Relaxed surfaces of Mo3Ni11C2 (Cmmm)

Miller indices refer to the conventional cell with roughly a = 3.7 Å, b = 25.9 Å, c = 3.7 Å. A slab's termination, or an adsorbate's site, needn't be the most stable one. Unless it was free, the lattice is the bulk crystal's, which may come from another functional.

A (010) slab (2 C, 3 Mo and 11 Ni atoms), relaxed in RPBE:
16
Lattice="3.7518 0 0 0 3.7308 0 0 0 26.2856" pbc="T T F"
C 1.876 1.865 7.499
Ni 1.876 0 7.675
Ni 0 1.865 7.677
Ni 0 0 9.564
Mo 1.876 1.865 9.578
Ni 1.876 0 11.355
Ni 0 1.865 11.353
Mo 0 0 13.143
Ni 1.876 1.865 13.143
Ni 1.876 0 14.931
Ni 0 1.865 14.932
Ni 0 0 16.722
Mo 1.876 1.865 16.708
Ni 1.876 0 18.61
Ni 0 1.865 18.609
C 1.876 1.865 18.787

A (010) slab with H added as an adsorbate (8 C, 1 H, 12 Mo and 44 Ni atoms), relaxed in RPBE with the first 36 atoms held:
65
Lattice="-7.5036 0 0 -3.7518 -7.4616 0 0 0 26.2856" pbc="T T F"
C -9.379 -5.596 6.249
C -5.628 -5.596 6.249
C -5.628 -1.865 6.249
C -1.876 -1.865 6.249
Ni -7.504 -5.596 6.427
Ni -3.752 -5.596 6.427
Ni -5.628 -3.731 6.425
Ni -1.876 -3.731 6.425
Ni -7.504 -1.865 6.427
Ni -3.752 -1.865 6.427
Ni -5.628 0 6.425
Ni -1.876 0 6.425
Mo -9.379 -5.596 8.328
Mo -5.628 -5.596 8.328
Ni -7.504 -3.731 8.314
Ni -3.752 -3.731 8.314
Mo -5.628 -1.865 8.328
Mo -1.876 -1.865 8.328
Ni -3.752 0 8.314
Ni 0 0 8.314
Ni -7.504 -5.596 10.103
Ni -3.752 -5.596 10.103
Ni -5.628 -3.731 10.105
Ni -1.876 -3.731 10.105
Ni -7.504 -1.865 10.103
Ni -3.752 -1.865 10.103
Ni -5.628 0 10.105
Ni -1.876 0 10.105
Ni -9.379 -5.596 11.893
Ni -5.628 -5.596 11.893
Mo -7.504 -3.731 11.893
Mo -3.752 -3.731 11.893
Ni -5.628 -1.865 11.893
Ni -1.876 -1.865 11.893
Mo -3.752 0 11.893
Mo 0 0 11.893
Ni -5.628 -7.46 13.678
Ni -9.379 -7.431 13.686
Ni -7.532 -5.596 13.689
Ni -3.723 -5.596 13.689
Ni -9.379 -3.761 13.686
Ni -5.628 -3.732 13.678
Ni -7.504 -1.865 13.676
Ni -3.752 -1.865 13.676
Mo -5.628 -5.596 15.422
Mo -5.628 -1.868 15.434
Mo -1.876 -1.863 15.434
Mo -9.379 -5.596 15.542
Ni -7.509 -3.731 15.467
Ni -3.746 -3.731 15.467
Ni -7.498 0 15.467
Ni -3.758 0 15.467
Ni -9.379 -7.454 17.342
Ni -7.509 -5.596 17.332
Ni -3.747 -5.596 17.332
Ni -9.379 -3.738 17.342
Ni -5.628 -3.729 17.338
Ni -7.504 -1.865 17.345
Ni -3.752 -1.865 17.345
Ni -1.876 -0.002 17.338
C -5.628 -5.596 17.488
C -5.628 -1.86 17.508
C -1.876 -1.871 17.508
C -9.379 -5.596 17.877
H -9.379 -5.596 18.99

A (010) slab with H added as an adsorbate (8 C, 1 H, 12 Mo and 44 Ni atoms), relaxed in RPBE with the first 36 atoms held:
65
Lattice="-7.5036 0 0 -3.7518 -7.4616 0 0 0 26.2856" pbc="T T F"
C -9.379 -5.596 6.249
C -5.628 -5.596 6.249
C -5.628 -1.865 6.249
C -1.876 -1.865 6.249
Ni -7.504 -5.596 6.427
Ni -3.752 -5.596 6.427
Ni -5.628 -3.731 6.425
Ni -1.876 -3.731 6.425
Ni -7.504 -1.865 6.427
Ni -3.752 -1.865 6.427
Ni -5.628 0 6.425
Ni -1.876 0 6.425
Mo -9.379 -5.596 8.328
Mo -5.628 -5.596 8.328
Ni -7.504 -3.731 8.314
Ni -3.752 -3.731 8.314
Mo -5.628 -1.865 8.328
Mo -1.876 -1.865 8.328
Ni -3.752 0 8.314
Ni 0 0 8.314
Ni -7.504 -5.596 10.103
Ni -3.752 -5.596 10.103
Ni -5.628 -3.731 10.105
Ni -1.876 -3.731 10.105
Ni -7.504 -1.865 10.103
Ni -3.752 -1.865 10.103
Ni -5.628 0 10.105
Ni -1.876 0 10.105
Ni -9.379 -5.596 11.893
Ni -5.628 -5.596 11.893
Mo -7.504 -3.731 11.893
Mo -3.752 -3.731 11.893
Ni -5.628 -1.865 11.893
Ni -1.876 -1.865 11.893
Mo -3.752 0 11.893
Mo 0 0 11.893
Ni -7.504 -5.608 13.664
Ni -3.752 -5.587 13.704
Ni -5.605 -3.731 13.684
Ni -1.899 -3.731 13.684
Ni -7.504 -1.853 13.664
Ni -3.752 -1.875 13.704
Ni -5.628 0 13.682
Ni -1.876 0 13.682
Ni -7.504 -3.731 15.383
Ni -7.504 -7.443 15.463
Mo -9.368 -5.599 15.461
Mo -5.64 -5.599 15.461
Ni -3.752 -3.731 15.546
Mo -5.64 -1.862 15.461
Mo -1.864 -1.862 15.461
Ni -7.504 -0.019 15.463
Ni -3.752 -5.713 17.342
Ni -3.752 -1.749 17.342
Ni -7.504 -5.589 17.412
Ni -9.196 -3.731 17.401
Ni -5.811 -3.731 17.401
Ni -7.504 -1.872 17.412
Ni -5.628 0 17.364
Ni -1.876 0 17.364
C -9.405 -5.593 17.525
C -5.602 -5.593 17.525
C -5.602 -1.869 17.525
C -1.901 -1.869 17.525
H -7.504 -3.731 17.879

A (010) slab with CO added as an adsorbate (9 C, 12 Mo, 44 Ni and 1 O atoms), relaxed in RPBE with the first 36 atoms held:
66
Lattice="-7.5036 0 0 -3.7518 -7.4616 0 0 0 26.2856" pbc="T T F"
C -9.379 -5.596 6.249
C -5.628 -5.596 6.249
C -5.628 -1.865 6.249
C -1.876 -1.865 6.249
Ni -7.504 -5.596 6.427
Ni -3.752 -5.596 6.427
Ni -5.628 -3.731 6.425
Ni -1.876 -3.731 6.425
Ni -7.504 -1.865 6.427
Ni -3.752 -1.865 6.427
Ni -5.628 0 6.425
Ni -1.876 0 6.425
Mo -9.379 -5.596 8.328
Mo -5.628 -5.596 8.328
Ni -7.504 -3.731 8.314
Ni -3.752 -3.731 8.314
Mo -5.628 -1.865 8.328
Mo -1.876 -1.865 8.328
Ni -3.752 0 8.314
Ni 0 0 8.314
Ni -7.504 -5.596 10.103
Ni -3.752 -5.596 10.103
Ni -5.628 -3.731 10.105
Ni -1.876 -3.731 10.105
Ni -7.504 -1.865 10.103
Ni -3.752 -1.865 10.103
Ni -5.628 0 10.105
Ni -1.876 0 10.105
Ni -9.379 -5.596 11.893
Ni -5.628 -5.596 11.893
Mo -7.504 -3.731 11.893
Mo -3.752 -3.731 11.893
Ni -5.628 -1.865 11.893
Ni -1.876 -1.865 11.893
Mo -3.752 0 11.893
Mo 0 0 11.893
Ni -5.628 -7.456 13.68
Ni -9.379 -7.431 13.684
Ni -7.534 -5.596 13.685
Ni -3.722 -5.596 13.686
Ni -9.379 -3.761 13.684
Ni -5.628 -3.736 13.68
Ni -7.503 -1.865 13.682
Ni -3.752 -1.865 13.681
Mo -5.628 -5.596 15.44
Mo -5.627 -1.861 15.449
Mo -1.876 -1.87 15.449
Ni -11.237 -7.446 15.482
Ni -7.521 -7.446 15.481
Mo -9.379 -5.596 15.519
Ni -7.521 -3.745 15.481
Ni -3.734 -3.745 15.481
Ni -5.627 -3.723 17.346
Ni -7.503 -1.864 17.348
Ni -3.751 -1.866 17.348
Ni -1.877 -0.005 17.345
Ni -9.377 -7.422 17.373
Ni -7.521 -5.594 17.373
Ni -3.735 -5.594 17.371
Ni -9.378 -3.769 17.375
C -5.627 -5.595 17.48
C -1.875 -1.897 17.496
C -5.627 -1.832 17.497
C -9.379 -5.595 18.169
C -9.385 -5.604 19.512
O -9.39 -5.61 20.686

A (010) slab with CO added as an adsorbate (9 C, 12 Mo, 44 Ni and 1 O atoms), relaxed in RPBE with the first 36 atoms held:
66
Lattice="-7.5036 0 0 -3.7518 -7.4616 0 0 0 26.2856" pbc="T T F"
C -9.379 -5.596 6.249
C -5.628 -5.596 6.249
C -5.628 -1.865 6.249
C -1.876 -1.865 6.249
Ni -7.504 -5.596 6.427
Ni -3.752 -5.596 6.427
Ni -5.628 -3.731 6.425
Ni -1.876 -3.731 6.425
Ni -7.504 -1.865 6.427
Ni -3.752 -1.865 6.427
Ni -5.628 0 6.425
Ni -1.876 0 6.425
Mo -9.379 -5.596 8.328
Mo -5.628 -5.596 8.328
Ni -7.504 -3.731 8.314
Ni -3.752 -3.731 8.314
Mo -5.628 -1.865 8.328
Mo -1.876 -1.865 8.328
Ni -3.752 0 8.314
Ni 0 0 8.314
Ni -7.504 -5.596 10.103
Ni -3.752 -5.596 10.103
Ni -5.628 -3.731 10.105
Ni -1.876 -3.731 10.105
Ni -7.504 -1.865 10.103
Ni -3.752 -1.865 10.103
Ni -5.628 0 10.105
Ni -1.876 0 10.105
Ni -9.379 -5.596 11.893
Ni -5.628 -5.596 11.893
Mo -7.504 -3.731 11.893
Mo -3.752 -3.731 11.893
Ni -5.628 -1.865 11.893
Ni -1.876 -1.865 11.893
Mo -3.752 0 11.893
Mo 0 0 11.893
Ni -7.505 -5.61 13.692
Ni -3.753 -5.592 13.664
Ni -9.382 -3.753 13.686
Ni -5.63 -3.708 13.686
Ni -7.505 -1.87 13.664
Ni -3.753 -1.851 13.692
Ni -5.611 0 13.661
Ni -1.88 0 13.685
Mo -5.617 -5.588 15.446
Ni -7.507 -3.732 15.44
Ni -3.755 -3.73 15.44
Mo -1.865 -1.875 15.447
Ni -7.493 0 15.44
Mo -9.399 -5.65 15.491
Mo -5.646 -1.811 15.491
Ni -3.729 0 15.527
Ni -7.505 -5.459 17.351
Ni -3.773 -5.465 17.371
Ni -5.643 -3.736 17.357
Ni -1.889 -3.727 17.358
Ni -7.524 -1.998 17.371
Ni -3.753 -2.007 17.351
Ni -1.678 -0.001 17.355
C -9.378 -5.6 17.506
C -5.651 -5.618 17.529
C -5.625 -1.864 17.506
C -1.899 -1.845 17.529
Ni -5.894 -0.001 17.837
C -5.953 -0.005 19.637
O -6.001 -0.01 20.788

A (010) slab (8 C, 12 Mo and 44 Ni atoms), relaxed in RPBE with the first 36 atoms held:
64
Lattice="-7.5036 0 0 -3.7518 -7.4616 0 0 0 26.2856" pbc="T T F"
C -9.379 -5.596 6.249
C -5.628 -5.596 6.249
C -5.628 -1.865 6.249
C -1.876 -1.865 6.249
Ni -7.504 -5.596 6.427
Ni -3.752 -5.596 6.427
Ni -5.628 -3.731 6.425
Ni -1.876 -3.731 6.425
Ni -7.504 -1.865 6.427
Ni -3.752 -1.865 6.427
Ni -5.628 0 6.425
Ni -1.876 0 6.425
Mo -9.379 -5.596 8.328
Mo -5.628 -5.596 8.328
Ni -7.504 -3.731 8.314
Ni -3.752 -3.731 8.314
Mo -5.628 -1.865 8.328
Mo -1.876 -1.865 8.328
Ni -3.752 0 8.314
Ni 0 0 8.314
Ni -7.504 -5.596 10.103
Ni -3.752 -5.596 10.103
Ni -5.628 -3.731 10.105
Ni -1.876 -3.731 10.105
Ni -7.504 -1.865 10.103
Ni -3.752 -1.865 10.103
Ni -5.628 0 10.105
Ni -1.876 0 10.105
Ni -9.379 -5.596 11.893
Ni -5.628 -5.596 11.893
Mo -7.504 -3.731 11.893
Mo -3.752 -3.731 11.893
Ni -5.628 -1.865 11.893
Ni -1.876 -1.865 11.893
Mo -3.752 0 11.893
Mo 0 0 11.893
Ni -7.504 -5.596 13.683
Ni -3.752 -5.596 13.683
Ni -5.628 -3.731 13.682
Ni -1.876 -3.731 13.682
Ni -7.504 -1.865 13.683
Ni -3.752 -1.866 13.683
Ni -5.627 0 13.682
Ni -1.876 0 13.682
Mo -9.379 -5.597 15.457
Mo -5.628 -5.596 15.457
Ni -7.504 -3.731 15.472
Ni -3.752 -3.731 15.472
Mo -5.628 -1.866 15.458
Mo -1.876 -1.865 15.459
Ni -3.752 0 15.472
Ni 0 0 15.472
Ni -7.504 -5.596 17.359
Ni -3.752 -5.597 17.359
Ni -5.628 -3.731 17.361
Ni -1.876 -3.731 17.36
Ni -7.503 -1.865 17.359
Ni -3.752 -1.866 17.36
Ni -5.627 0 17.361
Ni -1.876 0.001 17.362
C -9.38 -5.596 17.538
C -5.628 -5.596 17.539
C -5.628 -1.865 17.538
C -1.876 -1.866 17.539
